Relaxed point defects in MgZn2O3 (P61)

Each is one defect in a periodic cell, named by the atoms that it adds and removes. Nearby atoms may have rearranged, and its site needn't be the most stable one. Unless it was free, the lattice is the bulk crystal's, which may come from another functional.

One interstitial Mg atom (Mg19O54Zn36, charge +1, atomic moments summing to 0.5 μB), relaxed in r2SCAN:
109
Lattice="8.4288 4.8664 0 0 9.7328 0 0 0 15.5437" pbc="T T T"
Mg 6.347 11.382 1.708
O 1.915 9.851 1.847
O 4.492 11.372 1.831
O 1.916 3.141 1.862
O 4.696 4.874 1.934
O 1.847 6.504 2.024
O 7.494 6.5 1.982
O 4.703 8.13 1.971
O 7.563 9.872 1.996
O 7.564 12.865 2.051
Zn 1.108 4.707 2.433
Zn 1.105 8.299 2.45
Mg 0.931 1.628 2.566
Zn 3.752 3.279 2.585
Zn 6.563 4.843 2.587
Mg 3.783 6.498 2.57
Zn 6.581 8.166 2.587
Zn 3.753 9.735 2.59
Mg 8.175 11.36 3.476
O 0.886 1.628 4.529
O 0.813 5.004 4.464
O 3.72 6.492 4.532
O 0.813 7.988 4.468
O 3.688 3.253 4.554
O 6.526 4.892 4.57
O 6.521 8.101 4.56
O 3.69 9.744 4.567
O 6.571 11.365 4.562
Mg 4.672 11.371 5.13
Zn 1.803 3.27 5.162
Zn 4.641 4.872 5.179
Mg 1.919 6.501 5.229
Mg 7.459 6.502 5.173
Zn 4.643 8.109 5.181
Zn 1.792 9.711 5.154
Zn 7.353 9.664 5.323
Zn 7.367 13.059 5.336
O 1.81 3.277 7.143
O 7.435 6.477 7.136
O 1.825 9.706 7.13
O 4.64 11.345 7.108
O 4.661 4.855 7.161
O 1.829 6.473 7.16
O 4.645 8.121 7.169
O 7.455 9.732 7.244
O 7.444 12.992 7.262
Zn 0.884 1.614 7.732
Mg 3.698 9.745 7.741
Zn 3.708 3.228 7.756
Mg 0.894 4.882 7.813
Mg 6.507 4.892 7.815
Zn 3.715 6.476 7.762
Zn 0.915 8.096 7.824
Zn 6.518 8.083 7.82
Zn 6.475 11.352 7.824
O 0.91 1.62 9.718
O 3.725 6.49 9.736
O 3.718 9.723 9.714
O 3.704 3.237 9.757
O 6.537 4.847 9.767
O 0.901 4.853 9.766
O 0.889 8.098 9.8
O 6.524 8.113 9.797
O 6.525 11.353 9.799
Mg 1.828 3.232 10.329
Zn 4.658 4.871 10.348
Mg 4.643 8.106 10.334
Zn 1.847 9.736 10.339
Zn 1.86 6.468 10.354
Zn 7.471 6.473 10.355
Zn 7.466 9.739 10.411
Zn 4.646 11.339 10.358
Mg 7.447 12.967 10.395
O 1.862 3.237 12.285
O 4.679 4.87 12.331
O 1.875 6.485 12.336
O 7.467 6.486 12.332
O 4.689 8.093 12.29
O 1.84 9.712 12.327
O 7.467 9.736 12.426
O 4.677 11.355 12.364
O 7.481 12.944 12.377
Zn 0.915 1.625 12.89
Mg 3.725 3.26 12.855
Zn 0.956 4.859 12.922
Zn 6.551 4.861 12.936
Zn 3.747 6.496 12.944
Mg 0.932 8.085 12.917
Mg 6.531 8.087 12.934
Zn 3.73 9.694 12.859
Zn 6.53 11.357 13.023
O 3.745 3.317 14.805
O 3.728 9.682 14.838
O 0.922 1.61 14.872
O 0.967 4.879 14.922
O 6.557 4.863 14.935
O 3.767 6.491 14.941
O 0.973 8.117 14.893
O 6.572 8.121 14.905
O 6.525 11.346 15.165
Zn 1.893 3.217 15.421
Mg 1.887 9.751 15.437
Zn 4.473 11.368 15.352
Mg 4.69 4.868 15.51
Zn 1.897 6.501 15.527
Zn 7.488 6.497 15.535
Zn 4.706 8.123 15.531
Mg 7.561 9.671 15.488
Zn 7.574 13.052 15.484

One interstitial Zn atom (Mg18O54Zn37, charge +2), loosely relaxed in r2SCAN:
109
Lattice="8.4288 4.8664 0 0 9.7328 0 0 0 15.5437" pbc="T T T"
Zn 1.927 3.264 0.005
Zn 1.863 6.495 0.01
Zn 4.732 8.127 0.007
Mg 7.508 9.76 0.026
Zn 5.379 12.597 0.928
O 4.717 4.717 1.826
O 1.86 9.714 1.946
O 7.373 12.906 1.92
O 1.875 3.219 1.977
O 1.883 6.457 1.993
O 7.505 6.466 1.982
O 4.682 8.068 1.972
O 7.502 9.71 1.984
O 4.745 11.375 2.248
Mg 0.947 1.6 2.599
Zn 0.929 4.83 2.638
Mg 3.775 6.423 2.558
Zn 0.935 8.093 2.587
Zn 6.555 8.098 2.62
Zn 3.73 9.687 2.614
Zn 6.583 4.88 2.655
Zn 3.614 3.241 2.805
Mg 6.656 11.242 2.802
O 3.749 6.451 4.516
O 0.908 8.092 4.549
O 0.927 1.621 4.557
O 0.942 4.853 4.608
O 6.555 4.854 4.599
O 6.558 8.093 4.589
O 3.746 9.722 4.596
O 3.73 3.241 4.708
O 6.573 11.334 4.708
Mg 1.884 6.487 5.166
Mg 7.499 6.482 5.193
Zn 4.673 8.077 5.197
Zn 1.855 9.725 5.184
Mg 4.684 11.336 5.238
Zn 1.832 3.218 5.291
Zn 4.68 4.879 5.262
Zn 7.502 9.689 5.275
Zn 7.497 12.969 5.289
O 1.862 6.464 7.127
O 7.477 6.457 7.144
O 4.689 4.843 7.224
O 4.663 8.1 7.188
O 1.874 9.713 7.165
O 7.5 9.711 7.235
O 4.663 11.327 7.206
O 1.865 3.243 7.256
O 7.473 12.974 7.256
Zn 0.911 1.594 7.771
Zn 3.753 3.218 7.834
Mg 0.937 4.877 7.804
Mg 6.551 4.876 7.813
Zn 3.718 6.464 7.77
Zn 0.95 8.082 7.771
Zn 6.553 8.074 7.775
Mg 3.73 9.72 7.79
Zn 6.533 11.323 7.812
O 0.938 1.63 9.75
O 0.947 4.852 9.761
O 6.565 4.859 9.773
O 3.742 6.479 9.755
O 0.93 8.088 9.761
O 6.566 8.095 9.762
O 3.751 9.714 9.774
O 6.555 11.346 9.828
O 3.752 3.232 9.865
Mg 4.699 8.081 10.292
Zn 1.846 9.733 10.296
Zn 7.514 9.706 10.35
Mg 7.496 12.98 10.332
Mg 1.852 3.237 10.355
Zn 4.703 4.891 10.362
Zn 1.876 6.467 10.351
Zn 7.507 6.476 10.361
Zn 4.687 11.322 10.365
O 1.89 3.248 12.334
O 1.866 6.49 12.339
O 4.748 8.072 12.252
O 1.821 9.733 12.294
O 7.524 13.005 12.316
O 4.712 4.897 12.391
O 7.52 6.514 12.354
O 7.506 9.724 12.375
O 4.683 11.335 12.502
Zn 3.67 9.569 12.737
Mg 3.738 3.309 12.847
Zn 6.666 11.382 12.832
Zn 0.955 1.637 12.95
Zn 6.605 4.895 12.911
Zn 3.732 6.53 12.892
Mg 0.953 8.106 12.902
Mg 6.571 8.105 12.937
Zn 0.964 4.86 12.951
Zn 4.629 11.162 14.615
O 3.68 9.594 14.795
O 0.999 1.633 14.947
O 3.894 3.253 14.926
O 0.948 4.864 14.947
O 6.577 4.903 14.93
O 3.709 6.575 14.89
O 1.002 8.128 14.87
O 6.583 8.161 14.91
O 6.527 11.443 15.009
Mg 4.685 5.036 15.359
Zn 7.537 6.551 15.538
Mg 1.898 9.729 15.533
Zn 7.653 13.095 15.459

One interstitial Zn atom (Mg18O54Zn37, charge +1, atomic moments summing to 0.6 μB), relaxed in r2SCAN:
109
Lattice="8.4288 4.8664 0 0 9.7328 0 0 0 15.5437" pbc="T T T"
Zn 1.935 3.259 0.013
Zn 1.858 6.496 0.019
Zn 7.535 6.547 0.004
Zn 4.727 8.132 0.011
Mg 7.516 9.744 0.034
Zn 5.37 12.579 0.951
O 4.705 4.747 1.854
O 7.387 12.901 1.949
O 1.867 3.22 1.992
O 1.887 6.464 2.008
O 7.51 6.47 1.999
O 4.68 8.076 1.983
O 1.865 9.72 1.957
O 7.503 9.71 1.995
O 4.75 11.382 2.31
Mg 0.95 1.599 2.603
Zn 0.934 4.837 2.635
Zn 6.579 4.877 2.649
Mg 3.775 6.434 2.565
Zn 0.929 8.101 2.584
Zn 6.553 8.097 2.617
Zn 3.733 9.696 2.617
Zn 3.613 3.262 2.806
Mg 6.667 11.242 2.816
O 3.745 6.456 4.528
O 0.925 1.619 4.565
O 0.94 4.856 4.617
O 6.556 4.856 4.608
O 0.916 8.092 4.562
O 6.559 8.091 4.597
O 3.744 9.718 4.612
O 3.726 3.246 4.721
O 6.578 11.331 4.726
Zn 4.682 4.883 5.25
Mg 1.883 6.488 5.163
Mg 7.498 6.481 5.187
Zn 4.675 8.078 5.191
Zn 1.856 9.724 5.181
Mg 4.684 11.338 5.22
Zn 1.831 3.22 5.28
Zn 7.503 9.686 5.272
Zn 7.502 12.973 5.274
O 1.863 6.463 7.125
O 7.478 6.457 7.14
O 1.865 3.242 7.25
O 4.689 4.845 7.219
O 4.663 8.099 7.187
O 1.874 9.714 7.167
O 7.502 9.71 7.236
O 4.665 11.325 7.192
O 7.476 12.974 7.249
Zn 0.912 1.594 7.766
Zn 3.756 3.215 7.821
Mg 0.939 4.875 7.794
Mg 6.551 4.874 7.8
Zn 3.72 6.464 7.766
Zn 0.951 8.082 7.764
Zn 6.553 8.074 7.768
Mg 3.732 9.721 7.779
Zn 6.532 11.325 7.803
O 0.936 1.63 9.74
O 0.949 4.852 9.746
O 3.74 6.479 9.745
O 0.929 8.088 9.749
O 6.562 8.093 9.749
O 3.752 3.226 9.84
O 6.566 4.858 9.755
O 3.753 9.715 9.759
O 6.553 11.344 9.811
Mg 1.855 3.236 10.346
Mg 4.696 8.083 10.29
Zn 1.848 9.732 10.296
Zn 7.514 9.705 10.348
Mg 7.494 12.978 10.327
Zn 4.702 4.886 10.354
Zn 1.873 6.467 10.354
Zn 7.504 6.474 10.361
Zn 4.688 11.321 10.381
O 4.743 8.074 12.245
O 1.889 3.247 12.315
O 1.864 6.494 12.333
O 7.517 6.513 12.341
O 1.816 9.729 12.284
O 7.524 13.002 12.298
O 4.706 4.896 12.364
O 7.511 9.712 12.351
O 4.68 11.339 12.484
Zn 3.669 9.577 12.752
Mg 3.734 3.311 12.855
Zn 6.601 4.889 12.918
Zn 3.733 6.527 12.904
Mg 0.945 8.107 12.914
Mg 6.567 8.103 12.941
Zn 6.673 11.372 12.855
Zn 0.953 1.639 12.956
Zn 0.965 4.858 12.959
Zn 4.643 11.175 14.64
O 3.673 9.598 14.793
O 0.996 1.632 14.946
O 3.875 3.269 14.91
O 0.951 4.86 14.948
O 6.579 4.916 14.92
O 3.71 6.569 14.895
O 0.994 8.13 14.877
O 6.582 8.157 14.91
O 6.567 11.402 14.965
Mg 4.691 5.033 15.385
Mg 1.893 9.73 15.541
Zn 7.629 13.08 15.468

O in place of one Mg atom (Mg17O55Zn36, charge +2), loosely relaxed in r2SCAN:
108
Lattice="8.4288 4.8664 0 0 9.7328 0 0 0 15.5437" pbc="T T T"
Zn 1.842 6.471 0.019
Zn 4.615 8.126 0.018
Zn 7.518 12.995 0.007
Zn 2.01 3.323 0.065
Zn 7.221 6.514 0.103
Zn 4.726 11.501 0.079
O 4.696 4.901 1.948
O 1.891 3.232 1.99
O 1.883 6.464 1.999
O 7.511 6.516 1.992
O 4.679 8.145 1.962
O 7.499 9.749 1.955
O 4.694 11.378 2.018
O 7.484 12.983 1.981
O 1.887 9.729 2.182
Mg 0.946 1.637 2.622
Zn 3.767 3.298 2.645
Zn 0.923 4.856 2.631
Zn 6.555 4.859 2.639
Mg 3.76 6.512 2.593
Zn 0.94 8.111 2.572
Zn 6.55 8.165 2.627
Zn 3.744 9.755 2.644
Mg 6.583 11.359 2.605
O 3.738 6.519 4.55
O 0.915 1.649 4.581
O 3.75 3.266 4.599
O 0.938 4.875 4.602
O 6.56 4.898 4.603
O 0.931 8.113 4.56
O 6.548 8.119 4.583
O 3.766 9.76 4.624
O 6.549 11.373 4.559
Zn 1.872 3.243 5.228
Zn 4.669 4.909 5.199
Mg 1.881 6.502 5.175
Mg 7.491 6.52 5.211
Zn 4.681 8.112 5.228
Zn 1.857 9.755 5.178
Zn 7.476 9.751 5.19
Mg 4.698 11.391 5.206
Zn 7.49 12.985 5.189
O 1.857 6.474 7.136
O 1.864 3.241 7.209
O 4.679 4.864 7.174
O 7.474 6.485 7.17
O 4.675 8.11 7.205
O 1.867 9.722 7.167
O 7.484 9.722 7.168
O 4.668 11.353 7.163
O 7.476 12.98 7.17
Zn 0.913 1.606 7.772
Zn 3.751 3.241 7.793
Mg 0.921 4.871 7.766
Mg 6.543 4.873 7.77
Zn 3.719 6.474 7.77
Zn 0.932 8.09 7.76
Zn 6.558 8.106 7.813
Mg 3.738 9.741 7.763
Zn 6.538 11.339 7.764
O 0.931 4.834 9.729
O 6.562 4.845 9.738
O 0.916 8.071 9.748
O 3.757 9.707 9.736
O 6.559 11.334 9.747
O 0.936 1.606 9.774
O 3.743 3.232 9.787
O 3.745 6.476 9.755
O 6.544 8.093 9.806
Mg 1.865 3.237 10.336
Zn 1.87 6.444 10.346
Zn 1.876 9.69 10.276
Zn 4.694 11.331 10.338
Mg 7.475 12.956 10.333
Zn 4.695 4.863 10.355
Zn 7.485 6.458 10.351
Mg 4.667 8.088 10.351
Zn 7.505 9.725 10.373
O 1.889 3.196 12.322
O 1.874 6.435 12.329
O 4.681 8.096 12.342
O 1.857 9.648 12.285
O 4.675 11.332 12.345
O 7.487 12.953 12.296
O 4.692 4.851 12.356
O 7.514 6.477 12.386
O 7.49 9.705 12.373
Zn 0.975 1.555 12.766
Zn 3.718 9.714 12.787
Mg 3.755 3.228 12.917
Zn 0.948 4.822 12.94
Zn 6.576 4.825 12.929
Zn 3.73 6.466 12.939
Mg 0.919 8.045 12.904
Mg 6.546 8.091 12.929
Zn 6.562 11.35 12.942
O 0.825 7.895 14.824
O 1.47 1.393 14.892
O 3.8 3.298 14.886
O 0.935 4.772 14.938
O 6.561 4.881 14.928
O 3.736 6.51 14.942
O 6.497 8.148 14.913
O 3.542 9.912 14.906
O 6.527 11.333 14.944
O 2.115 9.98 15.359
Mg 4.69 4.896 15.527
Mg 7.497 9.733 15.538

O in place of one Mg atom (Mg17O55Zn36, charge -2), loosely relaxed in r2SCAN:
108
Lattice="8.4288 4.8664 0 0 9.7328 0 0 0 15.5437" pbc="T T T"
Mg 4.682 4.819 0.016
Zn 1.878 6.512 0.017
Zn 4.637 8.113 0.006
Zn 4.617 11.312 0.008
Zn 1.966 3.255 0.113
Zn 7.311 6.466 0.056
O 1.515 1.242 0.338
O 4.692 4.87 1.985
O 1.905 6.469 2.018
O 7.481 6.47 2.014
O 4.722 8.072 2.001
O 7.492 9.747 1.967
O 4.705 11.36 2.019
O 7.489 12.974 2.001
O 1.905 3.331 2.106
Mg 1.008 1.578 2.368
Zn 3.768 3.245 2.637
Zn 6.56 4.847 2.624
Zn 0.914 4.894 2.643
Mg 3.765 6.486 2.594
Zn 0.937 8.087 2.565
Zn 6.592 8.115 2.594
Zn 3.824 9.703 2.616
Mg 6.573 11.36 2.571
O 1.947 9.67 2.662
O 0.888 1.703 4.503
O 6.549 11.364 4.543
O 3.768 3.248 4.624
O 0.931 4.894 4.637
O 6.561 4.874 4.616
O 3.742 6.484 4.564
O 0.902 8.032 4.636
O 6.567 8.103 4.583
O 3.869 9.742 4.695
Zn 1.875 9.757 4.865
Zn 1.86 3.228 5.15
Zn 4.681 4.88 5.19
Mg 1.891 6.49 5.194
Mg 7.517 6.499 5.152
Zn 4.702 8.08 5.205
Zn 7.469 9.745 5.17
Mg 4.718 11.383 5.2
Zn 7.498 12.961 5.197
O 1.875 9.72 7.047
O 7.476 6.466 7.128
O 1.862 3.247 7.17
O 4.69 4.851 7.175
O 1.872 6.45 7.155
O 4.689 8.08 7.204
O 7.489 9.725 7.161
O 4.685 11.35 7.161
O 7.47 12.969 7.195
Zn 0.941 1.574 7.688
Zn 0.962 8.118 7.691
Mg 3.724 9.724 7.669
Zn 3.737 3.225 7.763
Mg 0.921 4.858 7.753
Mg 6.552 4.866 7.755
Zn 3.729 6.459 7.772
Zn 6.578 8.092 7.77
Zn 6.542 11.332 7.781
O 0.941 1.605 9.697
O 0.932 4.834 9.717
O 6.566 4.838 9.717
O 3.751 6.464 9.748
O 0.931 8.083 9.698
O 3.756 9.705 9.654
O 3.736 3.226 9.75
O 6.558 8.102 9.756
O 6.571 11.336 9.757
Mg 1.86 3.221 10.33
Zn 7.501 6.461 10.349
Mg 4.672 8.097 10.313
Zn 1.891 9.706 10.296
Zn 4.683 11.311 10.345
Mg 7.501 12.958 10.338
Zn 4.698 4.846 10.369
Zn 1.867 6.459 10.351
Zn 7.506 9.723 10.41
O 1.894 3.213 12.286
O 4.683 4.83 12.344
O 1.879 6.455 12.318
O 7.484 6.477 12.318
O 4.7 8.067 12.259
O 1.883 9.687 12.266
O 4.694 11.347 12.304
O 7.522 12.958 12.291
O 7.501 9.707 12.385
Zn 0.971 1.558 12.888
Mg 3.745 3.204 12.943
Zn 6.58 4.829 12.947
Zn 0.972 4.825 13.013
Zn 3.754 6.485 12.964
Mg 0.96 8.089 12.975
Mg 6.534 8.087 12.964
Zn 3.747 9.695 12.965
Zn 6.557 11.363 13.012
O 0.634 1.847 14.781
O 3.959 9.703 14.83
O 3.772 3.248 14.895
O 6.515 4.824 14.922
O 3.774 6.431 14.946
O 0.874 7.934 14.852
O 6.536 8.117 14.917
O 0.962 4.82 14.977
O 6.558 11.351 14.979
Mg 7.499 9.714 15.528
Zn 7.565 12.989 15.54

O in place of one Mg atom (Mg17O55Zn36, charge -4), loosely relaxed in r2SCAN:
108
Lattice="8.4288 4.8664 0 0 9.7328 0 0 0 15.5437" pbc="T T T"
Mg 4.674 4.845 0.005
Zn 1.884 6.591 0.047
Zn 4.58 8.162 0.047
O 1.043 1.339 0.442
O 4.679 4.879 1.981
O 7.492 9.76 1.992
O 4.715 11.37 2.022
O 7.48 12.968 2.007
O 1.914 3.318 2.148
O 1.905 6.513 2.072
O 4.649 8.116 2.063
O 7.419 6.485 2.32
Mg 0.974 1.578 2.375
Zn 3.752 3.253 2.589
Zn 6.539 4.834 2.609
Zn 0.937 4.886 2.578
Mg 3.764 6.491 2.603
Zn 0.917 8.107 2.588
Zn 6.536 8.148 2.564
Zn 3.785 9.759 2.627
Mg 6.574 11.358 2.568
O 1.923 9.674 2.771
O 6.547 11.356 4.542
O 0.913 1.701 4.582
O 3.788 3.235 4.614
O 0.946 4.906 4.626
O 3.741 6.484 4.573
O 6.543 8.146 4.611
O 6.534 4.823 4.652
O 0.885 8.018 4.677
O 3.865 9.749 4.727
Zn 1.871 9.742 4.889
Mg 7.489 6.497 5.015
Zn 1.881 3.247 5.108
Zn 4.66 4.876 5.181
Mg 1.895 6.49 5.194
Zn 4.694 8.084 5.205
Zn 7.494 9.749 5.152
Mg 4.726 11.377 5.204
Zn 7.484 12.941 5.216
O 7.475 6.447 7.048
O 1.899 9.695 7.069
O 7.507 9.722 7.15
O 1.892 3.249 7.156
O 4.682 4.868 7.165
O 1.892 6.451 7.159
O 4.679 8.066 7.205
O 4.708 11.331 7.164
O 7.487 12.937 7.214
Zn 0.937 1.571 7.608
Zn 3.773 3.226 7.74
Mg 6.557 4.85 7.694
Mg 0.938 4.855 7.727
Zn 0.974 8.107 7.727
Zn 6.585 8.072 7.704
Mg 3.743 9.711 7.701
Zn 3.734 6.461 7.831
Zn 6.559 11.306 7.819
O 0.963 1.577 9.62
O 6.555 4.776 9.642
O 3.802 3.213 9.699
O 0.951 4.823 9.675
O 0.953 8.05 9.731
O 6.575 8.095 9.68
O 3.784 9.671 9.69
O 3.776 6.464 9.804
O 6.587 11.306 9.775
Mg 1.908 3.202 10.224
Zn 7.497 6.423 10.224
Zn 1.9 9.699 10.306
Mg 7.507 12.94 10.343
Zn 4.729 4.827 10.411
Zn 1.877 6.405 10.424
Mg 4.74 8.083 10.402
Zn 7.538 9.679 10.423
Zn 4.696 11.304 10.368
O 2.048 3.198 12.112
O 7.402 6.309 12.116
O 1.895 9.68 12.277
O 4.725 11.311 12.324
O 7.532 12.91 12.292
O 4.696 4.802 12.373
O 1.887 6.39 12.372
O 4.807 8.049 12.357
O 7.494 9.69 12.361
Zn 0.963 1.567 12.812
Mg 3.767 3.174 12.953
Zn 6.597 4.786 12.978
Zn 3.775 6.472 13.003
Mg 0.972 8.051 12.978
Zn 3.791 9.655 13.016
Zn 6.599 11.304 13.02
Zn 0.968 4.596 13.122
Mg 6.779 7.95 13.12
O 0.198 2.818 13.967
O 3.721 3.252 14.912
O 6.542 4.89 14.944
O 0.878 8.002 14.856
O 3.829 9.756 14.901
O 3.766 6.465 14.978
O 6.57 11.341 14.998
O 1.033 4.933 15.12
O 6.437 8.099 15.119
Zn 1.751 3.052 15.513
Zn 7.67 6.531 15.52
Mg 7.545 9.67 15.539
Zn 4.633 11.344 15.541
Zn 7.571 13.039 15.538

O in place of one Mg atom (Mg17O55Zn36, charge +1, atomic moments summing to 0.9 μB), loosely relaxed in r2SCAN:
108
Lattice="8.4288 4.8664 0 0 9.7328 0 0 0 15.5437" pbc="T T T"
Zn 1.846 6.457 0.026
Zn 4.6 8.141 -0.001
Zn 7.507 12.984 0.013
Zn 2.013 3.307 0.069
Zn 7.242 6.516 0.09
Zn 4.709 11.485 0.065
O 4.696 4.908 1.948
O 4.675 8.144 1.948
O 1.893 3.229 1.999
O 1.889 6.456 2.005
O 7.515 6.515 1.982
O 7.493 9.751 1.953
O 4.691 11.378 2.011
O 7.469 12.979 1.989
O 1.875 9.726 2.225
Mg 0.944 1.64 2.628
Zn 3.77 3.299 2.644
Zn 0.922 4.85 2.63
Zn 6.555 4.862 2.637
Mg 3.76 6.514 2.592
Zn 0.926 8.091 2.574
Zn 6.546 8.159 2.616
Zn 3.748 9.753 2.645
Mg 6.572 11.356 2.608
O 3.738 6.511 4.549
O 0.911 1.648 4.588
O 3.749 3.26 4.602
O 0.935 4.871 4.603
O 6.563 4.897 4.602
O 0.924 8.095 4.575
O 6.545 8.109 4.575
O 3.765 9.755 4.629
O 6.538 11.363 4.562
Zn 1.872 3.242 5.233
Zn 4.674 4.9 5.199
Mg 1.879 6.495 5.176
Mg 7.49 6.515 5.213
Zn 4.679 8.109 5.23
Zn 1.85 9.739 5.17
Zn 7.471 9.743 5.193
Mg 4.691 11.383 5.208
Zn 7.484 12.975 5.196
O 1.859 6.464 7.136
O 1.862 3.242 7.213
O 4.684 4.86 7.175
O 7.471 6.48 7.169
O 4.675 8.108 7.209
O 1.867 9.718 7.168
O 7.486 9.717 7.171
O 4.663 11.347 7.163
O 7.465 12.979 7.181
Zn 0.915 1.6 7.769
Zn 3.751 3.239 7.794
Mg 0.92 4.87 7.768
Mg 6.544 4.872 7.776
Zn 3.721 6.47 7.77
Zn 0.927 8.085 7.752
Zn 6.557 8.102 7.814
Mg 3.734 9.737 7.76
Zn 6.535 11.334 7.766
O 0.935 4.837 9.73
O 6.566 4.85 9.743
O 0.914 8.071 9.742
O 3.758 9.711 9.732
O 0.943 1.61 9.77
O 3.742 3.241 9.788
O 3.748 6.484 9.757
O 6.548 8.095 9.81
O 6.559 11.34 9.752
Mg 1.866 3.238 10.337
Zn 1.871 6.453 10.345
Mg 4.669 8.095 10.346
Zn 1.874 9.687 10.282
Zn 4.692 11.337 10.337
Mg 7.479 12.958 10.334
Zn 4.696 4.871 10.356
Zn 7.497 6.461 10.357
Zn 7.506 9.732 10.37
O 1.896 3.204 12.318
O 1.876 6.447 12.326
O 4.688 8.108 12.336
O 1.859 9.643 12.282
O 4.681 11.35 12.342
O 7.495 12.962 12.294
O 4.698 4.863 12.357
O 7.52 6.488 12.39
O 7.495 9.714 12.37
Zn 0.986 1.556 12.785
Zn 3.721 9.73 12.786
Mg 3.759 3.241 12.92
Zn 0.954 4.831 12.942
Zn 6.583 4.834 12.929
Zn 3.734 6.482 12.934
Mg 0.922 8.051 12.929
Mg 6.552 8.102 12.929
Zn 6.569 11.36 12.944
O 0.807 7.861 14.835
O 1.459 1.426 14.862
O 3.807 3.31 14.887
O 0.936 4.754 14.936
O 6.566 4.884 14.928
O 3.738 6.512 14.935
O 6.497 8.149 14.911
O 3.567 9.918 14.884
O 6.514 11.323 14.941
O 2.105 9.99 15.322
Mg 4.696 4.905 15.528
Mg 7.501 9.736 15.534

O in place of one Mg atom (Mg17O55Zn36, charge -1, atomic moments summing to 0.9 μB), loosely relaxed in r2SCAN:
108
Lattice="8.4288 4.8664 0 0 9.7328 0 0 0 15.5437" pbc="T T T"
Mg 4.689 4.846 0.023
Zn 1.878 6.545 0.011
Zn 4.626 8.138 0
Zn 4.641 11.324 0.009
Zn 7.537 12.974 -0.001
Zn 2.063 3.446 0.133
Zn 7.236 6.442 0.071
O 1.538 1.505 0.235
O 4.696 4.877 1.986
O 1.902 6.461 2.003
O 7.495 6.469 1.997
O 4.725 8.075 1.988
O 7.501 9.736 1.962
O 4.705 11.364 2.011
O 7.477 12.967 1.998
O 1.92 3.319 2.078
Mg 0.99 1.607 2.459
O 1.928 9.688 2.51
Zn 3.796 3.25 2.65
Zn 6.564 4.842 2.64
Mg 3.763 6.491 2.597
Zn 0.931 8.09 2.563
Zn 6.586 8.115 2.602
Zn 3.811 9.708 2.605
Mg 6.573 11.347 2.578
Zn 0.913 4.898 2.651
O 0.9 1.687 4.504
O 6.546 11.354 4.545
O 3.768 3.243 4.619
O 0.933 4.881 4.627
O 6.564 4.875 4.62
O 3.738 6.48 4.562
O 0.909 8.04 4.613
O 6.567 8.096 4.581
O 3.833 9.735 4.658
Zn 1.863 9.744 4.935
Zn 1.868 3.225 5.172
Zn 4.682 4.881 5.201
Mg 1.887 6.485 5.195
Mg 7.518 6.498 5.172
Zn 4.697 8.08 5.2
Zn 7.468 9.739 5.182
Mg 4.71 11.368 5.198
Zn 7.494 12.955 5.197
O 7.481 6.467 7.141
O 1.872 9.725 7.056
O 1.862 3.24 7.177
O 4.691 4.85 7.182
O 1.869 6.448 7.153
O 4.684 8.083 7.191
O 7.49 9.718 7.168
O 4.681 11.342 7.155
O 7.471 12.965 7.19
Zn 0.937 1.578 7.724
Zn 0.958 8.111 7.698
Mg 3.725 9.722 7.688
Zn 3.744 3.222 7.768
Mg 0.923 4.856 7.765
Mg 6.556 4.862 7.761
Zn 3.728 6.46 7.774
Zn 6.566 8.09 7.781
Zn 6.539 11.329 7.785
O 0.946 1.611 9.73
O 0.941 4.836 9.732
O 6.573 4.837 9.724
O 0.932 8.085 9.7
O 3.759 9.707 9.665
O 3.743 3.224 9.759
O 3.757 6.473 9.752
O 6.556 8.097 9.771
O 6.572 11.332 9.763
Mg 1.874 3.23 10.337
Zn 1.875 6.467 10.348
Mg 4.671 8.104 10.332
Zn 1.896 9.699 10.294
Mg 7.502 12.954 10.338
Zn 4.702 4.85 10.357
Zn 7.498 6.458 10.351
Zn 7.509 9.719 10.4
Zn 4.687 11.311 10.351
O 1.899 3.216 12.316
O 4.687 4.842 12.337
O 1.888 6.472 12.323
O 7.497 6.471 12.341
O 4.703 8.084 12.287
O 1.894 9.676 12.265
O 4.697 11.342 12.32
O 7.521 12.954 12.294
O 7.503 9.703 12.384
Zn 0.983 1.566 12.793
Mg 3.768 3.215 12.933
Zn 6.576 4.817 12.943
Zn 0.968 4.857 12.964
Zn 3.761 6.488 12.955
Mg 0.955 8.096 12.976
Mg 6.543 8.085 12.951
Zn 3.744 9.704 12.973
Zn 6.565 11.36 13.001
O 0.602 1.346 14.764
O 3.803 3.268 14.89
O 0.948 4.809 14.947
O 6.495 4.803 14.915
O 3.769 6.447 14.946
O 0.856 7.953 14.861
O 6.555 8.102 14.915
O 3.872 9.729 14.871
O 6.55 11.331 14.972
Mg 7.496 9.715 15.532
